Relaxed structures: amorphous Si61N34O5 at 2.690 g/cm³

A learned potential made each cell by melting and quenching, and DFT then relaxed it at 0 K.

A cell of the glass, at a fixed density (34 N, 5 O and 61 Si atoms), relaxed in r2SCAN+rVV10:
100
Lattice="11.1893 0 0 0 11.1893 0 0 0 11.1893" pbc="T T T"
N 5.126 1.344 0.112
Si 2.022 10.526 0.137
Si 8.121 1.378 0.451
Si 6.419 9.332 0.643
Si 10.721 4.627 0.835
Si 8.527 6.583 0.844
N 0.118 2.965 1.097
Si 6.145 0.398 1.234
Si 1.764 2.31 1.234
N 2.985 3.793 1.344
N 9.017 4.939 1.277
Si 10.249 8.167 1.269
N 6.275 3.571 1.442
N 8.696 2.327 1.774
N 0.537 5.406 2.016
Si 3.041 7.167 2.033
Si 7.896 3.81 2.09
O 9.751 9.379 2.241
Si 10.299 2.212 2.288
Si 4.783 4 2.289
Si 7.04 7.617 2.285
O 10.548 0.625 2.542
Si 2.169 5.055 2.507
Si 5.069 6.343 2.556
Si 2.48 10.413 2.669
Si 0.073 6.86 2.882
Si 2.156 1.426 3.33
Si 9.871 10.547 3.302
Si 5.685 0.586 3.517
Si 1.744 8.398 3.539
O 10.4 3.043 3.692
Si 4.295 2.349 3.822
N 7.858 4.049 3.834
O 8.33 10.612 3.763
Si 4.337 10.003 4.266
Si 7.906 7.204 4.608
O 10.697 10.294 4.66
Si 9.301 3.622 4.76
Si 4.695 5.859 4.789
Si 7.48 0.264 4.874
Si 2.463 4.895 4.863
Si 6.934 5.114 4.927
Si 10.287 6.613 5.021
Si 2.836 2.612 5.593
N 9.95 4.969 5.64
Si 5.194 8.026 5.651
N 6.976 8.01 5.854
Si 3.695 0.338 6.006
Si 1.578 8.491 5.96
Si 8.787 1.75 6.082
N 0.162 7.491 6.154
Si 10.602 10.522 6.283
N 7.107 10.561 6.344
N 10.331 1.024 6.617
N 5.104 1.083 6.72
N 0.969 9.98 6.811
Si 7.782 9.113 6.92
N 9.51 9.297 6.942
Si 6.936 4.639 7.313
Si 6.525 0.529 7.445
Si 4.371 2.477 7.429
Si 9.871 4.765 7.371
Si 3.468 8.107 7.364
N 7.701 1.753 7.463
Si 10.468 7.963 7.594
N 5.479 3.747 7.71
Si 2.12 10.964 7.682
Si 10.975 1.895 8.017
N 11.156 3.705 7.971
N 9.84 6.373 7.979
N 8.44 4.09 8.056
N 6.319 5.95 8.339
N 1.292 1.183 8.392
Si 2.769 6.186 8.575
N 7.405 8.708 8.553
Si 4.933 4.981 8.815
Si 8.312 2.552 8.876
N 6.265 0.006 9.049
N 3.875 1.764 8.96
N 9.787 1.662 9.249
Si 0.886 4.629 9.159
Si 6.92 7.222 9.329
N 10.809 8.179 9.327
Si 3.475 9.76 9.526
Si 2.29 1.921 9.606
Si 9.939 6.627 9.675
Si 7.446 10.051 9.706
Si 4.776 0.517 9.797
N 2.016 3.601 9.972
Si 9.449 0.132 10.173
N 8.308 6.706 10.304
N 7.467 2.535 10.375
N 4.868 4.129 10.353
N 10.927 5.321 10.379
Si 4.995 8.04 10.508
Si 11.047 9.436 10.587
Si 3.257 4.473 10.917
Si 3.066 6.796 10.877
Si 5.92 2.924 11.045
N 2.033 1.142 11.13

A cell of the glass, at a fixed density (34 N, 5 O and 61 Si atoms), relaxed in r2SCAN+rVV10:
100
Lattice="11.1893 0 0 0 11.1893 0 0 0 11.1893" pbc="T T T"
Si 4.334 3.732 0.046
Si 4.202 0.074 0.286
N 8.44 2.288 0.43
N 0.028 2.138 0.486
Si 3.416 9.005 0.507
N 5.781 2.802 0.729
Si 11.156 0.519 1.045
Si 1.266 3.224 1.037
Si 0.649 7.799 1.141
Si 8.217 0.756 1.226
Si 10.254 6.091 1.455
N 4.05 1.042 1.744
Si 5.957 6.731 1.796
Si 4.279 5.074 1.932
Si 2.28 6.254 1.865
N 9.7 0.32 1.99
N 1.308 0.42 2.148
Si 5.588 1.782 2.148
Si 2.52 1.689 2.218
N 6.853 0.603 2.306
Si 8.163 6.301 2.446
Si 0.634 4.816 2.746
O 7.981 4.758 3.016
Si 0.181 8.695 3.207
N 9.688 9.164 3.305
Si 1.215 10.7 3.623
Si 9.662 10.851 3.609
N 5.466 2.508 3.737
Si 5.588 7.94 3.714
N 6.937 9.028 3.675
Si 6.82 10.727 3.72
N 2.704 2.484 3.77
Si 4.088 3.601 3.819
Si 8.447 8.161 3.943
N 4.025 8.723 3.888
Si 2.886 7.335 3.962
O 8.547 2.647 4.395
N 8.275 0.032 4.523
Si 8.376 4.24 4.476
N 2.603 11.066 4.547
N 11.034 0.068 4.59
N 5.395 11.056 4.614
Si 3.975 10.103 4.901
O 9.691 4.995 5.041
Si 0.117 5.368 5.033
Si 0.881 7.579 5.077
Si 2.612 1.488 5.193
Si 5.492 1.481 5.186
N 5.666 6.945 5.16
N 4.07 4.39 5.353
Si 8.35 1.442 5.485
O 7.201 4.614 5.511
Si 4.127 6.089 5.456
N 4.078 1.826 6.091
Si 11.102 0.61 6.219
N 6.831 1.537 6.308
N 1.328 1.616 6.307
Si 9.108 8.013 6.265
N 9.687 1.527 6.52
N 1.168 8.381 6.635
N 3.797 9.697 6.588
Si 4.194 3.426 6.794
Si 6.017 7.326 6.783
Si 7.155 4.648 7.134
Si 0.397 5.189 7.365
Si 2.756 8.505 7.375
Si 10.946 9.013 7.467
N 5.713 3.694 7.559
Si 7.415 8.902 7.566
N 11.075 10.731 7.683
Si 1.454 2.525 7.778
Si 9.719 2.638 7.837
N 8.19 3.394 7.808
N 0.014 3.527 7.807
N 2.846 3.522 7.845
Si 4.054 6.577 7.824
Si 6.774 2.333 7.874
Si 4.334 10.549 8.015
Si 8.041 6.628 8.103
Si 2.405 5.086 8.542
Si 10.272 6.57 8.801
N 1.467 1.371 9.066
N 10.781 8.256 9.057
Si 11.141 0.484 9.218
Si 5.916 9.34 9.24
N 9.918 1.708 9.275
N 6.637 1.656 9.446
Si 2.926 0.544 9.512
Si 2.599 9.388 9.547
Si 5.154 5.662 9.988
Si 7.443 5.161 10.18
Si 6.39 0.116 10.272
Si 0.422 9.095 10.38
Si 10.213 5.047 10.589
Si 9.886 2.677 10.747
N 11.094 10.748 10.712
Si 7.048 2.878 10.756
Si 1.543 5.028 10.751
Si 5.222 7.762 11.019
O 7.737 10.974 11.175

A cell of the glass, at a fixed density (34 N, 5 O and 61 Si atoms), relaxed in r2SCAN+rVV10:
100
Lattice="11.1893 0 0 0 11.1893 0 0 0 11.1893" pbc="T T T"
N 3.195 1.45 0.108
Si 8.344 7.312 0.051
N 0.411 0.976 0.425
N 10.953 3.629 0.441
N 7.711 10.385 0.41
N 2.547 4.403 0.526
Si 6.307 9.356 0.499
Si 7.733 0.874 0.63
Si 10.222 1.982 0.652
Si 3.68 3.029 0.716
N 2.175 7.239 0.733
Si 3.69 11.099 0.751
Si 9.342 9.852 0.922
O 4.685 6.258 1.017
N 2.213 10.271 0.982
Si 3.109 5.896 1.281
N 8.087 4.11 1.437
Si 0.502 10.745 1.538
N 8.032 6.937 1.728
Si 2.112 8.694 1.691
N 6.977 1.59 2.042
Si 10.997 3.933 2.131
N 0.499 9.025 2.096
N 4.513 0.07 2.224
N 6.122 9.001 2.203
N 9.987 2.443 2.445
N 4.1 2.935 2.412
Si 8.49 5.484 2.379
Si 8.197 2.704 2.465
N 8.981 9.177 2.485
Si 5.214 1.541 2.844
N 10.198 5.293 2.758
Si 7.56 8.273 2.823
N 3.366 8.539 2.92
N 1.172 3.296 3.008
N 2.99 5.608 2.972
Si 4.743 9.692 3.002
N 0.289 0.278 3.229
Si 10.478 8.624 3.206
Si 2.857 3.889 3.368
Si 0.135 1.948 3.622
O 7.492 5.398 3.701
Si 10.76 6.459 3.962
Si 3.271 7.084 3.968
O 8.006 2.958 4.073
Si 10.526 10.543 4.451
N 5.096 10.204 4.607
Si 6.022 0.537 4.792
Si 7.586 4.285 4.862
N 3.173 3.668 5.045
Si 3.314 1.878 5.152
Si 7.292 7.827 5.179
Si 8.322 0.09 5.255
Si 1.417 6.539 5.458
Si 5.017 7.294 5.505
Si 9.187 6.562 5.599
O 6.298 4.046 5.76
Si 10.936 2.316 5.905
O 8.793 4.847 5.856
Si 4.31 9.5 6.001
Si 2.646 4.697 6.387
Si 0.047 9.817 6.508
Si 10.671 4.601 6.623
Si 1.695 1.315 6.672
Si 4.94 1.102 6.786
Si 7.764 9.551 6.783
Si 10.836 7.48 6.868
Si 2.216 10.278 6.986
Si 9.022 1.42 7.109
Si 4.483 5.982 7.308
Si 6.22 4.366 7.429
Si 5.664 10.104 7.798
Si 9.62 10.444 8.046
Si 6.859 0.933 8.052
Si 2.288 2.961 8.105
N 9.941 4.536 8.234
Si 4.644 2.896 8.306
Si 8.497 3.554 8.256
N 10.286 7.355 8.542
Si 3.868 7.127 9.252
Si 2.025 10.191 9.319
Si 10.239 5.836 9.354
Si 10.463 8.77 9.545
Si 4.241 9.457 9.529
N 1.456 2.842 9.65
N 1.006 8.783 9.816
N 8.244 3.173 9.917
N 0.681 5.738 10.026
Si 6.913 1.989 10.085
Si 1.708 7.196 10.239
Si 1.671 1.237 10.437
Si 5.307 3.566 10.44
N 6.299 5.021 10.537
N 8.915 5.857 10.503
Si 1.115 4.187 10.712
Si 5.515 6.542 10.807
Si 7.915 4.516 10.932
N 6.699 7.848 10.853
N 9.545 8.496 10.977
N 4.825 10.022 11.083

A cell of the glass, at a fixed density (34 N, 5 O and 61 Si atoms), relaxed in r2SCAN+rVV10:
100
Lattice="11.1893 0 0 0 11.1893 0 0 0 11.1893" pbc="T T T"
N 5.369 0.766 0.181
N 5.136 6.703 0.312
N 9.563 9.204 0.748
Si 8.595 10.72 0.685
Si 10.549 0.744 0.864
N 10.142 2.443 0.852
N 5.084 9.283 0.971
N 4.521 3.2 1.292
Si 3.267 4.423 1.255
N 2.842 0.091 1.395
Si 4.601 10.914 1.398
N 0.966 8.256 1.524
O 1.788 3.889 1.709
Si 4.932 7.737 1.732
Si 10.846 9.279 1.946
N 0.147 10.94 2.13
Si 7.542 4.242 2.241
Si 7.65 6.756 2.236
Si 9.509 3.055 2.341
N 3.484 7.517 2.541
Si 1.689 0.383 2.691
Si 5.532 2.926 2.734
O 1.142 1.871 2.941
N 6.046 7.06 2.913
Si 1.844 7.787 2.914
Si 7.863 10.742 2.92
O 10.676 3.998 2.997
Si 3.308 5.843 3.026
Si 1.016 3.454 3.059
Si 5.773 0.444 3.231
N 10.331 8.67 3.498
N 1.66 6.215 3.597
Si 8.608 8.486 3.64
Si 9.079 1.396 3.965
O 2.463 0.148 4.126
N 1.674 8.96 4.141
N 4.896 3.379 4.313
O 1.518 3.847 4.552
Si 6.047 6.457 4.584
Si 2.925 9.917 4.847
Si 4.303 4.968 4.887
Si 0.105 9.173 4.874
Si 5.19 10.143 5.006
Si 1.472 5.406 5.099
Si 7.926 4.997 5.432
Si 10.14 11.166 5.364
Si 5.827 2.599 5.604
Si 8.173 2.695 5.693
N 3.015 5.422 6.044
Si 8.382 8.187 5.969
N 0.131 5.873 6.061
Si 6.026 8.189 6.069
Si 9.595 6.127 6.508
Si 5.287 0.597 6.644
N 5.358 3.673 6.929
Si 8.71 10.266 6.994
Si 2.713 9.425 7.118
Si 0.545 8.751 7.173
Si 6.624 4.885 7.388
N 4.002 1.187 7.65
Si 0.476 6.533 7.647
Si 3.106 5.284 7.776
Si 5.787 6.922 8.049
Si 2.628 0.256 8.141
Si 7.121 0.313 8.102
Si 8.465 2.201 8.149
Si 4.445 2.793 8.116
N 10.072 6.138 8.225
N 1.318 1.387 8.321
N 3.008 3.647 8.296
N 1.684 5.805 8.521
Si 10.335 9.927 8.547
N 4.301 6.248 8.69
Si 11.107 0.805 9.163
N 9.864 2.042 9.222
Si 1.957 2.707 9.251
Si 6.944 3.551 9.284
Si 7.361 8.032 9.376
Si 3.412 9.123 9.461
N 5.371 2.864 9.566
N 2.737 10.661 9.732
N 0.721 3.627 9.979
Si 9.994 6.223 9.985
Si 1.433 5.155 10.121
Si 3.838 6.506 10.371
N 2.691 7.859 10.409
Si 10.026 8.543 10.387
Si 5.571 9.131 10.399
Si 6.617 11.108 10.414
N 2.95 2.009 10.505
Si 10.31 3.232 10.473
N 9.378 4.693 10.561
N 0.527 0.649 10.804
N 0.369 6.238 10.793
N 2.966 5.13 10.901
Si 2.242 0.5 10.998
Si 4.597 2.258 10.988
Si 1.036 7.837 11.03
Si 7.72 4.532 11.129
Si 6.889 6.664 11.141

A cell of the glass, at a fixed density (34 N, 5 O and 61 Si atoms), relaxed in r2SCAN+rVV10:
100
Lattice="11.1893 0 0 0 11.1893 0 0 0 11.1893" pbc="T T T"
Si 4.45 5.913 0.114
Si 1.15 3.177 0.503
Si 7.984 6.226 0.794
N 0.581 9.752 0.831
Si 3.058 7.448 1.017
N 6.891 10.494 1.035
Si 6.843 1.041 1.136
Si 9.998 9.642 1.131
Si 7.247 4.105 1.315
Si 1.198 5.528 1.342
Si 9.325 0.848 1.408
Si 4.219 2.417 1.931
Si 5.058 4.593 1.927
Si 10.235 5.942 2.136
O 3.006 10.585 2.064
Si 1.355 10.724 2.079
N 5.66 1.509 2.468
Si 1.263 1.892 2.472
Si 7.186 7.541 2.543
Si 6.764 9.745 2.617
Si 9.129 3.876 2.741
N 3.266 8.06 2.66
N 2.885 2.346 3.128
Si 3.802 9.651 3.161
Si 9.129 8.606 3.258
Si 10.213 1.836 3.393
O 0.802 9.995 3.489
N 5.365 10.28 3.502
N 8.189 10.09 3.627
Si 0.961 5.416 3.781
Si 4.651 5.572 4.022
Si 2.809 6.931 4
Si 5.565 0.762 4.139
Si 8.313 4.96 4.6
Si 6.697 6.636 4.616
O 3.146 9.809 4.642
Si 3.292 2.774 4.751
N 9.785 1.022 4.941
N 9.593 8.017 4.916
Si 1.575 10.075 4.926
N 4.202 4.221 5.027
Si 10.219 6.373 4.968
Si 8.405 11.068 4.992
N 6.979 0.834 5.12
N 4.415 1.527 5.302
O 1.476 0.376 5.441
N 1.921 2.811 5.86
Si 0.739 4.08 5.867
O 1.151 9.019 6.068
N 7.051 7.538 6.173
Si 2.005 7.583 6.161
N 10.354 3.43 6.398
Si 7.215 3.947 6.362
Si 8.618 8.39 6.351
Si 10.08 1.715 6.541
N 8.462 10.079 6.457
Si 7.135 1.688 6.643
Si 4.972 4.497 6.558
Si 1.692 1.325 6.733
Si 0.461 6.079 6.964
N 4.761 6.118 7.011
Si 4.44 1.656 7.07
N 8.645 1.276 7.425
Si 9.203 4.301 7.481
Si 5.994 7.209 7.546
N 0.229 1.229 7.573
N 4.336 3.313 7.63
N 3.032 0.929 7.731
N 5.91 1.105 7.757
Si 3.526 7.062 7.831
N 9.222 7.946 7.981
Si 8.596 10.836 8.026
N 4.735 8.201 8.357
Si 8.686 6.372 8.537
N 6.976 6.569 8.804
N 10.087 10.397 8.764
Si 0.08 0.395 9.094
Si 6.019 0.429 9.349
Si 4.284 3.724 9.342
Si 9.993 8.791 9.332
N 7.404 10.592 9.298
Si 3.04 0.425 9.41
Si 0.541 6.386 9.45
Si 2.861 5.619 9.564
N 1.561 10.728 9.556
Si 9.022 3.451 9.67
N 0.379 8.147 9.738
N 4.53 10.744 9.653
Si 4.576 9.033 9.886
Si 6.701 3.236 10.36
Si 9.739 5.548 10.45
Si 6.41 6.871 10.434
Si 1.435 9.297 10.546
N 6.082 8.564 10.621
N 6.317 1.535 10.698
Si 10.483 1.948 10.764
Si 7.432 9.64 10.787
Si 3.215 2.271 10.91
N 3.042 8.666 10.858
N 9.075 8.985 10.89

A cell of the glass, at a fixed density (34 N, 5 O and 61 Si atoms), relaxed in r2SCAN+rVV10:
100
Lattice="11.1893 0 0 0 11.1893 0 0 0 11.1893" pbc="T T T"
N 9.453 9.463 0.017
Si 7.962 6.476 0.146
Si 1.408 1.013 0.17
Si 6.287 3.233 0.202
Si 9.366 4.616 0.638
Si 9.673 7.82 0.667
Si 4.098 9.722 0.67
N 7.156 11.155 0.827
Si 8.602 10.357 1.304
Si 6.443 1.393 1.632
Si 1.769 7.74 1.615
Si 0.318 4.171 1.689
Si 2.83 0.024 1.787
Si 3.207 3.286 1.883
Si 7.703 3.768 1.931
Si 0.112 0.45 1.98
N 9.575 0.328 2.09
Si 4.571 5.193 2.208
Si 7.435 7.641 2.241
Si 5.248 8.536 2.363
N 7.623 2.184 2.627
N 8.134 9.235 2.609
Si 10.773 7.9 2.736
Si 4.283 1.479 2.803
Si 3.544 7.112 2.999
Si 1.098 9.725 2.98
Si 0.84 6.008 3.113
Si 8.797 1.219 3.349
Si 0.285 2.397 3.303
Si 6.692 5.15 3.471
N 7.482 6.727 3.748
N 5.699 9.307 3.956
Si 7.421 9.791 4.127
N 9.972 2.133 4.17
N 7.859 0.221 4.383
N 3.909 1.628 4.495
N 1.298 2.804 4.673
N 3.373 7.633 4.661
N 1.415 5.72 4.785
Si 1.215 10.579 5.101
Si 2.318 1.409 5.161
Si 4.749 8.533 5.228
Si 7.462 7.311 5.404
Si 6.616 3.798 5.467
Si 0.839 4.259 5.522
N 7.965 8.968 5.586
Si 4.943 2.239 5.719
Si 9.659 2.824 5.722
N 7.936 2.671 5.847
N 10.289 4.421 5.761
Si 2.473 6.695 5.788
Si 7.498 0.992 5.896
N 5.802 7.325 5.931
N 5.845 0.806 6.212
O 8.48 6.425 6.299
N 4.01 9.609 6.388
N 3.594 5.66 6.627
N 6.322 4.801 6.854
Si 2.31 9.456 6.906
N 3.964 2.852 7.047
Si 9.614 5.485 6.984
Si 5.227 6.138 7.044
N 1.772 7.791 6.991
N 8.436 0.171 7.091
N 10.422 2.09 7.114
N 1.438 4.005 7.106
Si 5.114 10.725 7.13
Si 7.935 9.715 7.192
Si 3.038 1.426 7.438
Si 3.104 4.269 7.52
O 10.802 6.414 7.534
N 6.322 9.711 7.791
Si 0.549 2.811 7.982
Si 9.514 1.017 8.142
N 4.221 0.445 8.273
N 8.865 4.675 8.311
Si 0.687 7.321 8.294
N 1.631 1.538 8.382
Si 7.107 4.612 8.391
O 8.767 9.053 8.431
N 2.142 9.972 8.604
N 10.581 11.044 8.932
Si 1.133 0.09 9.212
O 11.086 8.412 9.243
Si 5.787 8.858 9.234
N 8.717 2.05 9.297
Si 5.925 6.488 9.337
Si 7.016 2.488 9.363
N 11.17 3.404 9.485
O 1.453 6.478 9.476
Si 9.929 9.536 9.486
Si 5.153 1.097 9.592
Si 9.484 3.629 9.619
Si 3.357 9.112 9.65
Si 3.089 4.321 9.874
Si 2.48 7.218 10.586
Si 1.147 3.383 10.815
Si 5.982 10.537 10.884
Si 4.13 2.657 10.974
Si 4.365 5.926 11.05
